Relaxed surfaces of SiSe2 (Ibam)

Miller indices refer to the conventional cell with roughly a = 9.9 Å, b = 6.2 Å, c = 5.8 Å. A slab's termination, or an adsorbate's site, needn't be the most stable one. Unless it was free, the lattice is the bulk crystal's, which may come from another functional.

A (110) slab (12 Se and 6 Si atoms), relaxed in r2SCAN:
18
Lattice="5.878 0 0 2.939 5.8962 0 0 0 27.9132" pbc="T T F"
Se 2.939 3.566 6.933
Se 5.878 1.55 8.266
Si 4.407 3.255 8.649
Si 7.349 3.255 8.649
Se 5.878 4.964 9.012
Se 2.939 2.947 10.372
Se 5.878 1.06 12.245
Se 5.878 4.91 13.514
Si 1.469 0.705 13.957
Si 4.409 0.705 13.957
Se 2.939 2.396 14.399
Se 5.878 0.349 15.668
Se 5.878 4.359 17.541
Se 2.939 2.342 18.901
Si 4.41 4.051 19.264
Si 7.346 4.051 19.264
Se 2.939 5.756 19.647
Se 5.878 3.74 20.981

A (010) slab (20 Se and 10 Si atoms), relaxed in r2SCAN:
30
Lattice="5.878 0 0 0 10.007 0 0 0 28.9097" pbc="T T F"
Se 2.939 1.214 6.922
Se 0 8.793 6.922
Si 1.47 0 8.173
Si 4.409 0 8.173
Se 0 1.226 9.42
Se 2.939 8.781 9.42
Se 2.939 3.8 10.086
Se 0 6.207 10.086
Si 1.47 5.003 11.352
Si 4.409 5.003 11.352
Se 0 3.794 12.615
Se 2.939 6.213 12.615
Se 2.939 1.203 13.186
Se 0 8.804 13.186
Si 1.47 0 14.455
Si 4.409 0 14.455
Se 0 1.203 15.723
Se 2.939 8.804 15.723
Se 2.939 3.794 16.295
Se 0 6.213 16.295
Si 1.47 5.003 17.558
Si 4.409 5.003 17.558
Se 0 3.8 18.824
Se 2.939 6.207 18.824
Se 2.939 1.226 19.489
Se 0 8.781 19.489
Si 1.47 0 20.737
Si 4.409 0 20.737
Se 0 1.214 21.988
Se 2.939 8.793 21.988

A (210) slab (24 Se and 12 Si atoms), relaxed in r2SCAN:
36
Lattice="5.878 0 0 0 15.9945 0 0 0 27.1241" pbc="T T F"
Se 2.939 4.721 7.074
Se 0 6.622 8.636
Si 1.47 4.888 8.808
Si 4.408 4.888 8.808
Se 0 3.144 8.941
Se 0 15.034 8.919
Se 2.939 1.008 10.471
Se 2.939 5.078 10.548
Si 1.468 15.265 10.647
Si 4.41 15.265 10.647
Se 2.939 9.392 10.733
Se 2.939 13.524 10.801
Se 0 11.411 12.206
Se 0 15.507 12.381
Si 1.471 9.683 12.454
Si 4.407 9.683 12.454
Se 0 7.951 12.692
Se 0 3.909 12.949
Se 2.939 9.994 14.175
Se 2.939 5.952 14.432
Si 1.468 4.221 14.67
Si 4.41 4.221 14.67
Se 2.939 14.391 14.744
Se 2.939 2.492 14.918
Se 0 0.379 16.323
Se 0 4.512 16.391
Si 1.471 14.633 16.477
Si 4.407 14.633 16.477
Se 0 8.826 16.576
Se 0 12.895 16.653
Se 2.939 10.759 18.183
Se 2.939 14.864 18.205
Si 1.469 9.015 18.316
Si 4.409 9.015 18.316
Se 2.939 7.281 18.488
Se 0 9.183 20.05

A (100) slab (12 Se and 6 Si atoms), relaxed in r2SCAN:
18
Lattice="5.878 0 0 0 6.2387 0 0 0 26.319" pbc="T T F"
Se 0 1.237 6.943
Se 2.939 5.002 6.943
Si 1.47 0 8.172
Si 4.409 0 8.172
Se 2.939 1.263 9.382
Se 0 4.976 9.382
Se 0 1.852 11.955
Se 2.939 4.386 11.955
Si 1.47 3.119 13.159
Si 4.409 3.119 13.159
Se 2.939 1.852 14.364
Se 0 4.386 14.364
Se 0 1.263 16.937
Se 2.939 4.976 16.937
Si 1.47 0 18.147
Si 4.409 0 18.147
Se 2.939 1.237 19.376
Se 0 5.002 19.376
